Relaxed structures from a DFT study of Zn on Ga's site at the Ga core of the 30° Shockley partial in GaAs (F-43m)

They can include metastable forms and reference structures, such as a clean host or a free molecule. Learned potentials proposed many of the starting structures, and made any amorphous part.

The defect in the dipole's cell (As288Ga287Zn, charge -1), relaxed in r2SCAN:
576
Lattice="21.4436 -19.6645 0.9696 20.3312 19.6645 -0.8532 0 0 16.0337" pbc="T T T"
As 12.496 9.408 -0.361
Ga 28.724 10.22 -0.287
As 17.199 6.136 -0.184
As 24.154 6.119 -0.152
Ga 19.524 6.944 -0.151
Ga 26.459 6.933 -0.206
As 19.492 9.396 -0.164
As 26.429 9.385 -0.21
Ga 14.836 10.213 -0.233
Ga 21.813 10.201 -0.158
As 14.86 12.675 -0.206
As 21.915 2.853 -0.072
Ga 17.264 3.686 -0.118
Ga 24.222 3.669 -0.098
As 21.805 12.658 -0.122
Ga 17.197 13.482 -0.132
Ga 24.115 13.469 -0.15
As 24.136 15.927 -0.075
Ga 22.027 0.403 0.045
As 17.255 15.94 -0.046
Ga 19.588 16.772 -0.02
As 12.969 -0.456 0.142
Ga 15.214 0.417 0.053
Ga 26.863 -2.86 0.236
Ga 12.985 -2.917 0.288
As 29.295 -6.936 0.401
As 31.645 -3.586 0.394
Ga 10.727 -6.308 0.47
Ga 31.626 -6.068 0.495
As 10.756 -3.898 0.477
As 8.39 -7.01 0.596
Ga 6.097 -2.906 0.721
Ga 34.004 -2.809 0.861
As 6.139 -0.429 0.86
Ga 3.901 0.441 0.967
As 41.226 -0.425 1.1
Ga 38.937 0.41 1.16
As 4.219 2.885 1.204
As 34.164 -0.366 1.279
Ga 6.579 3.687 1.267
As 6.635 6.145 1.369
Ga 34.49 3.746 1.506
As 34.527 6.189 1.536
Ga 8.981 6.931 1.556
Ga 11.328 10.254 1.616
As 11.427 2.81 1.683
As 32.191 2.993 1.675
As 13.691 6.133 1.721
Ga 29.91 6.993 1.671
As 29.897 9.433 1.692
As 9.581 -0.623 1.765
Ga 13.744 3.677 1.798
Ga 27.681 3.676 1.848
As 27.625 6.131 1.789
Ga 16.023 6.948 1.808
As 16.005 9.403 1.786
As 22.962 9.388 1.84
Ga 18.338 10.208 1.847
Ga 25.272 10.194 1.805
As 25.261 12.648 1.838
As 25.386 2.85 1.908
As 18.435 2.86 1.911
Ga 20.749 3.677 1.921
As 20.683 6.126 1.864
Ga 22.999 6.937 1.854
As 18.344 12.666 1.877
Ga 20.668 13.478 1.903
As 23.219 -0.419 2.048
As 30.044 -0.41 1.954
Ga 25.522 0.4 2.007
As 20.711 15.939 1.978
Ga 23.026 16.769 1.961
As 16.278 -0.413 2.114
Ga 11.764 0.396 2.075
Ga 18.576 0.413 2.069
As 18.731 -16.789 2.209
Ga 21.041 -15.956 2.176
As 21.043 -3.683 2.19
Ga 16.408 -2.865 2.217
Ga 23.356 -2.868 2.191
As 21.105 -13.5 2.252
Ga 16.498 -12.668 2.313
Ga 23.425 -12.682 2.262
As 16.502 -10.218 2.336
As 23.448 -10.225 2.289
Ga 18.81 -9.403 2.291
Ga 25.773 -9.412 2.333
As 18.788 -6.951 2.274
As 25.767 -6.956 2.306
Ga 21.1 -6.135 2.257
As 14.116 -3.703 2.307
As 28.053 -3.679 2.285
Ga 30.376 -2.822 2.321
Ga 14.153 -6.158 2.352
Ga 28.094 -6.135 2.378
Ga 9.553 -3.013 2.409
Ga 32.172 0.653 2.378
As 30.448 -10.257 2.483
Ga 11.878 -9.443 2.466
As 11.861 -6.999 2.496
As 32.796 -6.934 2.535
Ga 7.229 -6.207 2.617
As 7.249 -3.76 2.671
Ga 7.491 0.412 2.748
Ga 35.141 -6.152 2.758
As 35.194 -3.694 2.843
Ga 37.552 -2.894 2.938
As 2.833 -0.426 2.977
Ga 0.55 0.421 3.035
As 37.792 -0.438 3.146
Ga 35.51 0.365 3.244
As 7.794 2.827 3.259
As 35.618 2.855 3.46
Ga 10.168 3.587 3.608
As 10.162 6.072 3.593
Ga 33.378 6.988 3.561
As 12.491 9.406 3.647
Ga 31.084 3.846 3.69
As 31.05 6.26 3.68
Ga 12.492 6.932 3.699
Ga 28.737 10.218 3.715
As 14.927 2.856 3.845
As 28.842 2.86 3.842
As 17.194 6.129 3.828
Ga 26.464 6.947 3.797
As 26.44 9.397 3.796
Ga 14.826 10.218 3.776
As 14.852 12.681 3.806
As 21.919 2.856 3.935
Ga 17.256 3.677 3.896
Ga 24.224 3.67 3.904
As 24.163 6.116 3.852
Ga 19.52 6.946 3.867
As 19.496 9.398 3.854
Ga 21.833 10.19 3.87
As 21.814 12.657 3.895
Ga 17.191 13.481 3.891
Ga 24.125 13.475 3.866
As 24.179 15.941 3.933
Ga 22.061 0.408 4.042
Ga 28.914 0.38 3.979
As 17.237 15.941 3.974
Ga 19.564 16.777 3.995
As 19.767 -0.415 4.064
As 26.628 -0.422 4.057
Ga 15.056 0.413 4.087
As 22.184 -16.78 4.173
Ga 17.578 -15.963 4.231
Ga 24.512 -15.951 4.185
As 17.577 -3.688 4.218
As 24.531 -3.69 4.22
Ga 19.878 -2.865 4.185
As 12.731 -0.435 4.199
As 17.639 -13.504 4.299
As 24.583 -13.495 4.269
Ga 19.948 -12.681 4.264
Ga 26.915 -12.683 4.332
As 19.964 -10.224 4.293
Ga 22.28 -9.408 4.29
As 15.326 -6.963 4.341
As 22.265 -6.954 4.271
Ga 17.629 -6.14 4.28
Ga 24.586 -6.142 4.295
Ga 12.937 -2.885 4.3
Ga 26.85 -2.865 4.253
As 13.05 -10.241 4.439
As 26.949 -10.221 4.351
Ga 15.347 -9.411 4.352
As 29.3 -6.933 4.408
As 31.662 -3.584 4.4
Ga 29.285 -9.406 4.46
Ga 10.666 -6.145 4.488
Ga 31.633 -6.067 4.501
As 10.635 -3.664 4.501
As 8.381 -6.996 4.606
Ga 6.164 -2.907 4.725
As 6.415 -0.44 4.819
Ga 34.045 -2.848 4.855
Ga 4.088 0.417 4.939
Ga 32.258 0.648 4.859
As 41.153 -0.42 5.127
Ga 38.866 0.416 5.202
As 4.248 2.875 5.202
As 34.382 -0.433 5.275
Ga 6.595 3.678 5.26
As 6.645 6.14 5.365
Ga 34.511 3.752 5.485
As 34.535 6.193 5.544
As 32.229 2.973 5.638
Ga 8.986 6.931 5.558
Ga 11.329 10.255 5.625
As 11.382 2.785 5.713
As 13.675 6.113 5.733
Ga 29.898 7.005 5.71
As 29.887 9.441 5.716
Ga 13.721 3.651 5.815
Ga 27.669 3.686 5.828
As 27.614 6.139 5.8
Ga 16.009 6.937 5.816
Ga 23.002 6.965 5.846
As 15.992 9.394 5.785
Ga 25.244 10.177 5.803
As 30.245 -0.352 5.948
As 18.441 2.861 5.917
As 25.374 2.857 5.92
Ga 20.751 3.687 5.927
As 20.687 6.134 5.877
As 22.954 9.391 5.867
Ga 18.329 10.189 5.873
As 25.249 12.636 5.858
As 18.354 12.655 5.881
Ga 20.681 13.485 5.926
Ga 18.594 0.414 6.04
Ga 25.483 0.406 6.047
As 20.715 15.947 5.97
Ga 23.031 16.779 5.955
As 16.302 -0.419 6.06
As 23.192 -0.42 6.075
As 18.716 -16.785 6.222
Ga 21.031 -15.954 6.188
As 21.039 -3.684 6.205
Ga 16.409 -2.871 6.21
Ga 23.351 -2.869 6.204
As 21.101 -13.498 6.261
Ga 16.503 -12.665 6.319
Ga 23.42 -12.674 6.271
As 16.503 -10.216 6.348
As 23.449 -10.218 6.298
Ga 18.81 -9.402 6.303
Ga 25.776 -9.404 6.343
As 18.786 -6.95 6.288
As 25.776 -6.946 6.314
Ga 14.157 -6.162 6.346
Ga 21.098 -6.136 6.269
As 14.117 -3.709 6.285
As 28.077 -3.659 6.288
Ga 30.404 -2.785 6.319
Ga 11.621 0.383 6.272
Ga 11.872 -9.446 6.442
As 11.862 -7.004 6.438
Ga 28.106 -6.12 6.384
As 30.45 -10.258 6.489
As 32.793 -6.933 6.546
Ga 7.213 -6.222 6.636
Ga 9.517 -3.012 6.626
As 7.222 -3.778 6.717
Ga 35.137 -6.151 6.778
As 35.18 -3.691 6.879
As 2.871 -0.415 6.915
Ga 7.349 0.435 6.948
Ga 37.534 -2.882 6.96
Ga 0.582 0.422 6.992
As 37.709 -0.419 7.202
As 9.513 -0.617 7.257
Ga 35.415 0.442 7.334
As 7.756 2.855 7.288
As 35.601 2.901 7.481
Ga 10.146 3.605 7.631
As 10.153 6.084 7.605
Ga 33.369 6.993 7.567
Ga 31.085 3.728 7.675
As 31.068 6.18 7.677
Ga 12.488 6.935 7.708
As 12.493 9.407 7.656
Ga 28.708 10.218 7.731
As 28.813 2.885 7.839
As 17.192 6.127 7.833
Ga 26.447 6.942 7.811
As 26.415 9.39 7.808
Ga 14.832 10.211 7.784
As 14.862 12.673 7.811
Ga 29.001 0.441 7.912
As 14.944 2.849 7.851
As 21.914 2.857 7.945
Ga 17.257 3.684 7.898
Ga 24.218 3.684 7.918
As 24.143 6.13 7.864
Ga 19.504 6.974 7.865
As 19.506 9.402 7.851
Zn 21.806 10.205 7.856
As 21.806 12.64 7.898
Ga 17.201 13.478 7.885
Ga 24.081 13.477 7.868
As 24.141 15.935 7.943
As 26.7 -0.41 8.032
As 17.257 15.939 7.971
Ga 19.589 16.777 7.998
As 19.724 -0.412 8.081
Ga 15.211 0.413 8.069
Ga 22.026 0.408 8.061
As 22.192 -16.781 8.172
Ga 17.579 -15.957 8.248
Ga 24.52 -15.953 8.182
As 17.56 -3.683 8.228
As 24.541 -3.682 8.225
Ga 19.865 -2.862 8.194
As 12.966 -0.459 8.159
As 17.638 -13.499 8.31
As 24.586 -13.497 8.268
Ga 19.948 -12.68 8.275
Ga 26.921 -12.693 8.334
As 19.968 -10.223 8.301
Ga 22.284 -9.406 8.3
As 22.271 -6.951 8.279
Ga 17.617 -6.137 8.29
Ga 24.592 -6.136 8.302
Ga 12.982 -2.92 8.305
Ga 26.862 -2.856 8.253
As 13.027 -10.221 8.447
As 26.95 -10.229 8.357
Ga 15.335 -9.411 8.361
As 15.311 -6.958 8.352
As 29.296 -6.936 8.418
As 31.646 -3.586 8.411
Ga 29.284 -9.41 8.467
Ga 10.721 -6.31 8.488
Ga 31.627 -6.068 8.512
As 10.754 -3.899 8.494
As 8.386 -7.011 8.613
Ga 6.097 -2.899 8.738
Ga 34.005 -2.81 8.878
As 6.141 -0.423 8.878
Ga 3.901 0.444 8.984
As 41.226 -0.421 9.116
Ga 38.937 0.412 9.177
As 4.219 2.888 9.221
As 34.165 -0.367 9.295
Ga 6.579 3.688 9.284
As 6.635 6.146 9.386
Ga 34.489 3.746 9.522
As 34.526 6.189 9.552
Ga 8.981 6.931 9.574
Ga 11.329 10.253 9.634
As 11.425 2.809 9.7
As 32.19 2.993 9.691
As 13.687 6.131 9.738
Ga 29.904 6.995 9.689
As 29.889 9.434 9.71
As 9.58 -0.624 9.783
Ga 13.741 3.676 9.813
As 27.619 6.135 9.805
Ga 16.018 6.948 9.819
As 15.996 9.402 9.806
As 22.951 9.392 9.84
Ga 18.333 10.195 9.826
Ga 25.243 10.182 9.832
As 25.255 12.643 9.844
As 18.435 2.86 9.925
As 25.381 2.856 9.925
Ga 20.747 3.687 9.935
Ga 27.678 3.68 9.866
As 20.685 6.133 9.87
Ga 23.001 6.966 9.88
As 18.353 12.66 9.889
Ga 20.679 13.489 9.881
As 30.044 -0.41 9.97
Ga 25.52 0.406 10.024
As 20.709 15.948 10
Ga 23.024 16.774 9.973
As 16.277 -0.414 10.13
As 23.219 -0.417 10.064
Ga 11.762 0.395 10.092
Ga 18.576 0.414 10.085
As 18.73 -16.787 10.226
Ga 21.041 -15.956 10.193
As 21.043 -3.683 10.207
Ga 16.407 -2.866 10.233
Ga 23.355 -2.866 10.208
As 21.105 -13.5 10.268
Ga 16.497 -12.668 10.329
Ga 23.425 -12.682 10.278
As 23.449 -10.225 10.306
Ga 18.809 -9.403 10.308
Ga 25.773 -9.412 10.349
As 18.788 -6.951 10.291
As 25.767 -6.955 10.323
Ga 21.1 -6.135 10.274
As 14.115 -3.704 10.324
As 28.053 -3.679 10.3
Ga 30.376 -2.822 10.337
As 16.502 -10.218 10.352
Ga 14.152 -6.159 10.369
Ga 28.094 -6.134 10.394
Ga 9.551 -3.014 10.426
Ga 32.172 0.653 10.393
As 30.448 -10.257 10.501
Ga 11.872 -9.443 10.483
As 11.859 -7 10.512
As 32.796 -6.935 10.552
Ga 7.219 -6.21 10.631
As 7.248 -3.761 10.686
Ga 35.142 -6.154 10.772
Ga 7.492 0.415 10.765
As 35.195 -3.695 10.859
Ga 37.554 -2.894 10.953
As 2.834 -0.423 10.994
Ga 0.549 0.421 11.054
As 37.793 -0.437 11.163
Ga 35.511 0.364 11.26
As 7.794 2.829 11.277
As 35.618 2.855 11.476
Ga 10.168 3.588 11.626
As 10.162 6.073 11.611
Ga 33.378 6.988 11.577
Ga 31.084 3.845 11.706
As 31.05 6.26 11.695
Ga 12.492 6.932 11.716
As 12.491 9.406 11.668
Ga 28.736 10.219 11.738
As 17.194 6.129 11.84
Ga 26.464 6.947 11.819
As 26.439 9.397 11.815
Ga 14.826 10.218 11.793
Ga 21.835 10.191 11.847
As 14.852 12.681 11.823
As 14.928 2.856 11.861
As 21.918 2.856 11.948
As 28.842 2.859 11.857
Ga 17.256 3.678 11.909
Ga 24.224 3.671 11.928
As 24.162 6.117 11.872
Ga 19.521 6.947 11.866
As 19.498 9.399 11.851
As 21.814 12.657 11.891
Ga 17.191 13.48 11.889
Ga 24.125 13.476 11.866
As 24.179 15.941 11.945
Ga 28.915 0.38 11.995
As 17.238 15.94 11.991
Ga 19.565 16.777 12.012
As 19.767 -0.415 12.08
As 26.628 -0.423 12.072
Ga 15.056 0.413 12.103
Ga 22.061 0.409 12.058
As 22.183 -16.78 12.191
Ga 17.578 -15.963 12.248
Ga 24.512 -15.951 12.202
As 17.577 -3.688 12.234
As 24.531 -3.69 12.236
Ga 19.878 -2.865 12.201
As 12.731 -0.435 12.215
As 17.639 -13.503 12.315
As 24.583 -13.495 12.286
Ga 19.948 -12.681 12.281
Ga 26.915 -12.683 12.349
As 19.964 -10.224 12.309
Ga 22.28 -9.408 12.306
As 22.265 -6.954 12.287
Ga 17.629 -6.139 12.296
Ga 24.586 -6.142 12.311
Ga 12.937 -2.885 12.317
Ga 26.85 -2.865 12.269
As 26.949 -10.222 12.368
Ga 15.348 -9.411 12.368
As 15.326 -6.963 12.358
As 29.3 -6.933 12.425
As 31.662 -3.585 12.416
As 13.05 -10.241 12.454
Ga 29.284 -9.406 12.477
Ga 10.666 -6.145 12.504
Ga 31.633 -6.067 12.517
As 10.635 -3.664 12.518
As 8.381 -6.996 12.619
Ga 6.165 -2.907 12.738
As 6.415 -0.44 12.835
Ga 34.046 -2.848 12.87
Ga 32.258 0.647 12.875
Ga 4.089 0.417 12.956
As 41.154 -0.421 13.148
Ga 38.866 0.415 13.22
As 4.248 2.875 13.22
As 34.382 -0.433 13.291
Ga 6.595 3.678 13.278
As 6.645 6.14 13.383
Ga 34.512 3.751 13.501
As 34.536 6.192 13.56
Ga 8.986 6.931 13.575
Ga 11.328 10.256 13.643
As 11.385 2.786 13.731
As 32.23 2.972 13.654
Ga 29.904 7.003 13.727
As 29.894 9.44 13.732
Ga 13.724 3.653 13.831
Ga 27.672 3.681 13.845
As 13.679 6.115 13.751
As 27.62 6.135 13.815
Ga 16.015 6.938 13.828
As 16.002 9.396 13.806
Ga 25.27 10.19 13.829
As 25.378 2.85 13.937
As 18.441 2.861 13.932
Ga 20.753 3.677 13.942
As 20.685 6.126 13.882
Ga 23 6.935 13.873
As 22.961 9.386 13.869
Ga 18.337 10.203 13.852
As 25.255 12.642 13.864
As 18.347 12.661 13.893
Ga 20.672 13.477 13.904
As 30.245 -0.353 13.964
As 20.718 15.938 13.99
Ga 23.034 16.775 13.966
As 16.303 -0.418 14.077
As 23.193 -0.422 14.091
Ga 18.594 0.413 14.057
Ga 25.485 0.4 14.064
As 18.715 -16.785 14.238
Ga 21.031 -15.954 14.205
As 21.039 -3.685 14.221
Ga 16.409 -2.87 14.227
Ga 23.351 -2.87 14.22
As 21.1 -13.498 14.279
Ga 16.504 -12.666 14.335
Ga 23.42 -12.674 14.289
As 23.449 -10.219 14.315
Ga 18.811 -9.402 14.319
As 18.786 -6.95 14.305
As 25.775 -6.946 14.331
Ga 21.098 -6.136 14.286
As 14.118 -3.708 14.302
As 28.077 -3.66 14.304
Ga 30.404 -2.786 14.335
Ga 11.623 0.385 14.289
As 16.504 -10.216 14.364
Ga 25.775 -9.405 14.36
Ga 14.159 -6.161 14.363
Ga 28.106 -6.121 14.4
As 30.449 -10.258 14.508
Ga 11.878 -9.446 14.459
As 11.864 -7.004 14.454
As 32.792 -6.933 14.563
Ga 7.223 -6.22 14.65
Ga 9.52 -3.011 14.643
As 7.223 -3.777 14.732
Ga 35.136 -6.15 14.793
As 35.178 -3.69 14.896
As 2.871 -0.418 14.932
Ga 37.532 -2.882 14.974
Ga 0.582 0.421 15.01
Ga 7.348 0.433 14.965
As 37.709 -0.42 15.219
As 9.514 -0.616 15.273
As 7.757 2.854 15.305
Ga 35.414 0.442 15.351
As 35.601 2.901 15.498
Ga 10.147 3.605 15.648
As 10.155 6.084 15.622
Ga 33.373 6.993 15.584
Ga 31.088 3.726 15.691
As 31.073 6.178 15.694
Ga 12.491 6.935 15.725
Ga 29.002 0.438 15.928
As 14.949 2.855 15.868
As 28.816 2.881 15.856
As 26.702 -0.414 16.049
As 19.724 -0.413 16.098
As 22.192 -16.782 16.19
Ga 24.52 -15.954 16.2
As 17.56 -3.683 16.245
As 24.541 -3.683 16.242
Ga 19.865 -2.863 16.211
Ga 17.579 -15.958 16.265
As 17.638 -13.5 16.328
As 24.586 -13.498 16.285
Ga 19.948 -12.68 16.292
As 19.968 -10.223 16.318
Ga 22.283 -9.406 16.316
As 22.271 -6.951 16.296
Ga 17.618 -6.136 16.307
Ga 24.592 -6.137 16.319
Ga 26.92 -12.693 16.351
As 26.949 -10.229 16.374
Ga 15.339 -9.41 16.378
As 15.312 -6.958 16.369
As 13.032 -10.221 16.463
Ga 29.282 -9.41 16.484
